Relaxed crystal structures

Ge3Te5 (R-3m), relaxed in r2SCAN+rVV10:
{"group": "R-3m", "cell": {"a": 4.166, "c": 43.054}, "sites": [["Ge", "3a", 0, 0, 0], ["Ge", "6c", 0, 0, 0.2527], ["Te", "6c", 0, 0, 0.3723], ["Te", "6c", 0, 0, 0.117], ["Te", "3b", 0, 0, 0.5]]}

Te (Pm-3m), no spin, relaxed in r2SCAN+rVV10:
{"group": "Pm-3m", "cell": {"a": 3.172}, "sites": [["Te", "1a", 0, 0, 0]]}

Ge7Te8 (Fm-3m), relaxed in r2SCAN+rVV10:
{"group": "Fm-3m", "cell": {"a": 11.691}, "sites": [["Ge", "4b", 0.5, 0.5, 0.5], ["Ge", "24d", 0, 0.25, 0.25], ["Te", "8c", 0.25, 0.25, 0.25], ["Te", "24e", 0.2492, 0, 0]]}

Ge4Te5 (P-3m1), relaxed in r2SCAN+rVV10:
{"group": "P-3m1", "cell": {"a": 3.98, "c": 18.312}, "sites": [["Te", "1a", 0, 0, 0], ["Ge", "2d", "1/3", "2/3", 0.1019], ["Te", "2d", "1/3", "2/3", 0.8122], ["Te", "2c", 0, 0, 0.3675], ["Ge", "2d", "1/3", "2/3", 0.449]]}

Ge4Te5 (R3m), no spin, relaxed in r2SCAN+rVV10:
{"group": "R3m", "cell": {"a": 4.055, "c": 52.082}, "sites": [["Te", "3a", 0, 0, 0], ["Ge", "3a", 0, 0, 0.3693], ["Ge", "3a", 0, 0, 0.2975], ["Te", "3a", 0, 0, 0.7324], ["Te", "3a", 0, 0, 0.6011], ["Ge", "3a", 0, 0, 0.1078], ["Ge", "3a", 0, 0, 0.8925], ["Te", "3a", 0, 0, 0.4694], ["Te", "3a", 0, 0, 0.1976]]}

Ge4Te5 (P-3m1), no spin, relaxed in r2SCAN+rVV10:
{"group": "P-3m1", "cell": {"a": 4.041, "c": 17.291}, "sites": [["Te", "1a", 0, 0, 0], ["Ge", "2d", "1/3", "2/3", 0.1054], ["Te", "2d", "1/3", "2/3", 0.8007], ["Ge", "2c", 0, 0, 0.322], ["Te", "2d", "1/3", "2/3", 0.4086]]}

Ge3Te4 (P-3m1), no spin, relaxed in r2SCAN+rVV10:
{"group": "P-3m1", "cell": {"a": 4.007, "c": 13.938}, "sites": [["Ge", "1a", 0, 0, 0], ["Te", "2d", "1/3", "2/3", 0.1217], ["Ge", "2c", 0, 0, 0.2745], ["Te", "2d", "1/3", "2/3", 0.618]]}

Ge4Te5 (P-3m1), relaxed in r2SCAN+rVV10:
{"group": "P-3m1", "cell": {"a": 4.041, "c": 17.291}, "sites": [["Te", "1a", 0, 0, 0], ["Ge", "2d", "1/3", "2/3", 0.1054], ["Te", "2d", "1/3", "2/3", 0.8007], ["Ge", "2c", 0, 0, 0.322], ["Te", "2d", "1/3", "2/3", 0.4086]]}
